Relaxed point defects in SnO2 (P42/mnm)

Each is one defect in a periodic cell, named by the atoms that it adds and removes. Nearby atoms may have rearranged, and its site needn't be the most stable one. Unless it was free, the lattice is the bulk crystal's, which may come from another functional.

One O vacancy (O63Sn32), relaxed in r2SCAN:
95
Lattice="0 9.5195 -6.4018 9.5195 9.5195 -12.8035 0 -19.039 0" pbc="T T T"
O 8.624 0.956 -17.606
O 8.593 5.691 -17.599
O 8.592 10.442 -17.608
O 8.599 15.208 -17.606
O 8.069 -1.451 -16.011
O 8.062 3.306 -16.003
Sn 9.518 4.759 -16.002
O 8.069 8.069 -15.998
O 8.062 12.825 -16.006
Sn 9.518 14.279 -16.007
O 8.593 -3.828 -14.41
Sn 7.139 -2.381 -14.408
O 8.592 0.923 -14.401
Sn 7.141 2.381 -14.403
O 8.599 5.688 -14.402
Sn 7.145 7.145 -14.402
O 8.624 10.475 -14.403
Sn 7.134 11.907 -14.405
O 8.05 -6.204 -12.804
Sn 9.503 -4.741 -12.804
O 6.214 -3.305 -12.804
O 8.062 -1.457 -12.804
Sn 4.779 -0.016 -12.804
O 6.215 1.457 -12.804
O 8.067 3.305 -12.804
Sn 4.768 4.768 -12.804
O 6.224 6.224 -12.804
O 8.083 8.083 -12.804
Sn 4.761 9.522 -12.804
O 6.224 10.972 -12.804
Sn 7.134 -7.132 -11.202
O 5.673 -5.688 -11.199
O 3.831 -3.847 -11.199
Sn 7.139 -2.381 -11.199
O 5.691 -0.926 -11.197
O 3.824 0.896 -11.217
Sn 7.141 2.381 -11.205
O 5.69 3.839 -11.204
O 3.839 5.69 -11.204
Sn 7.145 7.145 -11.205
O 5.688 8.599 -11.205
O 3.84 10.447 -11.203
O 6.218 -8.066 -9.602
O 3.289 -6.231 -9.57
Sn 4.751 -4.768 -9.595
O 6.215 -3.305 -9.599
O 3.306 -1.458 -9.601
Sn 4.759 -0.001 -9.6
O 6.218 1.454 -9.604
O 3.289 3.289 -9.635
Sn 4.751 4.751 -9.61
O 6.215 6.215 -9.606
O 3.306 8.062 -9.604
Sn 4.759 9.518 -9.605
O 5.691 -10.446 -8.008
O 3.824 -8.623 -7.989
Sn 2.349 -7.17 -7.972
O 5.69 -5.68 -8.001
O 3.839 -3.829 -8.001
Sn 2.381 -2.379 -8.001
O 5.688 -0.921 -8.001
O 3.84 0.928 -8.003
Sn 2.385 2.385 -8.007
O 5.673 3.831 -8.007
O 3.831 5.673 -8.007
Sn 2.388 7.134 -8.003
O 3.316 -10.989 -6.402
Sn 0.021 -9.499 -6.402
O 3.31 -6.209 -6.402
O 1.457 -3.304 -6.402
O 3.305 -1.453 -6.402
Sn 0.002 0.002 -6.402
O 1.459 1.459 -6.402
O 3.306 3.306 -6.402
Sn 0.002 4.761 -6.402
Sn 4.76 4.76 -6.402
O 1.453 6.224 -6.402
Sn 2.388 -11.905 -4.8
O 0.956 -10.415 -4.803
Sn 2.349 -7.17 -4.832
O 0.896 -5.696 -4.815
Sn 2.381 -2.379 -4.803
O 0.923 -0.928 -4.804
Sn 2.385 2.385 -4.797
O 0.928 3.84 -4.801
O 1.454 -12.821 -3.2
Sn 0.001 -9.519 -3.193
O 1.45 -8.07 -3.189
O 1.454 -3.302 -3.202
Sn 0.001 0.001 -3.209
O 1.45 1.45 -3.213
O 0.896 -15.215 -1.587
O 0.923 -10.447 -1.597
O 0.928 -5.679 -1.601
O 0.956 -0.896 -1.599
